Relaxed crystal structures

Sc3Ti4N7 (R3), relaxed in r2SCAN:
{"group": "R3", "cell": {"a": 8.114, "c": 7.506}, "sites": [["Ti", "3a", 0, 0, 0], ["Ti", "9b", 0.1431, 0.4278, -0.0081], ["Sc", "9b", 0.8594, 0.571, -0.0058], ["N", "3a", 0, 0, 0.4846], ["N", "9b", 0.1369, 0.4265, 0.4971], ["N", "9b", 0.8493, 0.5646, 0.4942]]}

LiTi6N7 (R-3), relaxed in r2SCAN:
{"group": "R-3", "cell": {"a": 7.88, "c": 7.279}, "sites": [["Li", "3a", 0, 0, 0], ["Ti", "18f", 0.1491, 0.4275, -0.0027], ["N", "3b", 0, 0, 0.5], ["N", "18f", 0.1394, 0.423, 0.4985]]}

La3Th4N7 (R3), relaxed in r2SCAN:
{"group": "R3", "cell": {"a": 9.762, "c": 9.042}, "sites": [["Th", "3a", 0, 0, 0], ["Th", "9b", 0.1426, 0.4279, 0.0046], ["La", "9b", 0.8575, 0.5702, 0.0033], ["N", "3a", 0, 0, 0.4858], ["N", "9b", 0.131, 0.4257, 0.5093], ["N", "9b", 0.8379, 0.5583, 0.5031]]}

Nd3Th4N7 (R3), relaxed in r2SCAN:
{"group": "R3", "cell": {"a": 9.661, "c": 8.942}, "sites": [["Th", "3a", 0, 0, 0], ["Th", "9b", 0.142, 0.4275, 0.0079], ["Nd", "9b", 0.8571, 0.5697, 0.0056], ["N", "3a", 0, 0, 0.4938], ["N", "9b", 0.1358, 0.4276, 0.5099], ["N", "9b", 0.8446, 0.5633, 0.5056]]}

Nd3Th4N7 (R3), relaxed in PBEsol:
{"group": "R3", "cell": {"a": 9.579, "c": 8.869}, "sites": [["Th", "3a", 0, 0, 0], ["Th", "9b", 0.1422, 0.4275, 0.0077], ["Nd", "9b", 0.8571, 0.5698, 0.0054], ["N", "3a", 0, 0, 0.4945], ["N", "9b", 0.1361, 0.4276, 0.5093], ["N", "9b", 0.8449, 0.5632, 0.5057]]}

Pr3Th4N7 (R3), relaxed in r2SCAN:
{"group": "R3", "cell": {"a": 9.701, "c": 8.989}, "sites": [["Th", "3a", 0, 0, 0], ["Th", "9b", 0.1421, 0.4276, 0.0071], ["Pr", "9b", 0.857, 0.5695, 0.0051], ["N", "3a", 0, 0, 0.4901], ["N", "9b", 0.1334, 0.4268, 0.5105], ["N", "9b", 0.8408, 0.5607, 0.505]]}

La2LuTh4N7 (P1), relaxed in r2SCAN:
{"group": "P1", "cell": {"a": 6.31, "b": 6.28, "c": 6.321, "alpha": 99.49, "beta": 99.87, "gamma": 99.57}, "sites": [["Th", "1a", 0, 0, 0], ["Th", "1a", 0.151, 0.2954, 0.5799], ["Th", "1a", 0.2945, 0.5835, 0.1523], ["Th", "1a", 0.5839, 0.1524, 0.2949], ["Lu", "1a", 0.864, 0.7222, 0.4345], ["La", "1a", 0.718, 0.4361, 0.8629], ["La", "1a", 0.4382, 0.8662, 0.7188], ["N", "1a", 0.5144, 0.5067, 0.4805], ["N", "1a", 0.658, 0.7978, 0.107], ["N", "1a", 0.8167, 0.0652, 0.6307], ["N", "1a", 0.0712, 0.6541, 0.7825], ["N", "1a", 0.3434, 0.2267, 0.9506], ["N", "1a", 0.2057, 0.934, 0.3509], ["N", "1a", 0.9422, 0.3713, 0.2415]]}

LaSm2Th4N7 (P1), relaxed in r2SCAN:
{"group": "P1", "cell": {"a": 6.314, "b": 6.314, "c": 6.315, "alpha": 99.64, "beta": 99.6, "gamma": 99.64}, "sites": [["Th", "1a", 0, 0, 0], ["Th", "1a", 0.1503, 0.2922, 0.5816], ["Th", "1a", 0.294, 0.5792, 0.1499], ["Th", "1a", 0.58, 0.1495, 0.2936], ["La", "1a", 0.8629, 0.7174, 0.4366], ["Sm", "1a", 0.7176, 0.4342, 0.8629], ["Sm", "1a", 0.4359, 0.8627, 0.7195], ["N", "1a", 0.4913, 0.4933, 0.5041], ["N", "1a", 0.6425, 0.7998, 0.0721], ["N", "1a", 0.7926, 0.0862, 0.6528], ["N", "1a", 0.085, 0.6429, 0.8062], ["N", "1a", 0.3566, 0.2222, 0.9383], ["N", "1a", 0.2316, 0.943, 0.3543], ["N", "1a", 0.9422, 0.3469, 0.2168]]}

LaSm2Th4N7 (R-3m), relaxed in r2SCAN:
{"group": "R-3m", "cell": {"a": 3.65, "c": 62.467}, "sites": [["La", "3a", 0, 0, 0], ["Th", "6c", 0, 0, 0.1426], ["Th", "6c", 0, 0, 0.2846], ["Sm", "6c", 0, 0, 0.4295], ["N", "6c", 0, 0, 0.0715], ["N", "6c", 0, 0, 0.2137], ["N", "6c", 0, 0, 0.3605], ["N", "3b", 0, 0, 0.5]]}

LaSm2Th4N7 (P63/mmc), relaxed in r2SCAN:
{"group": "P6_3/mmc", "cell": {"a": 3.643, "c": 41.931}, "sites": [["La", "2a", 0, 0, 0], ["N", "4f", "1/3", "2/3", 0.0406], ["Th", "4f", "2/3", "1/3", 0.0729], ["N", "4e", 0, 0, 0.1067], ["Sm", "4f", "1/3", "2/3", 0.1433], ["N", "4f", "2/3", "1/3", 0.1795], ["Th", "4e", 0, 0, 0.2115], ["N", "2c", "1/3", "2/3", 0.25]]}
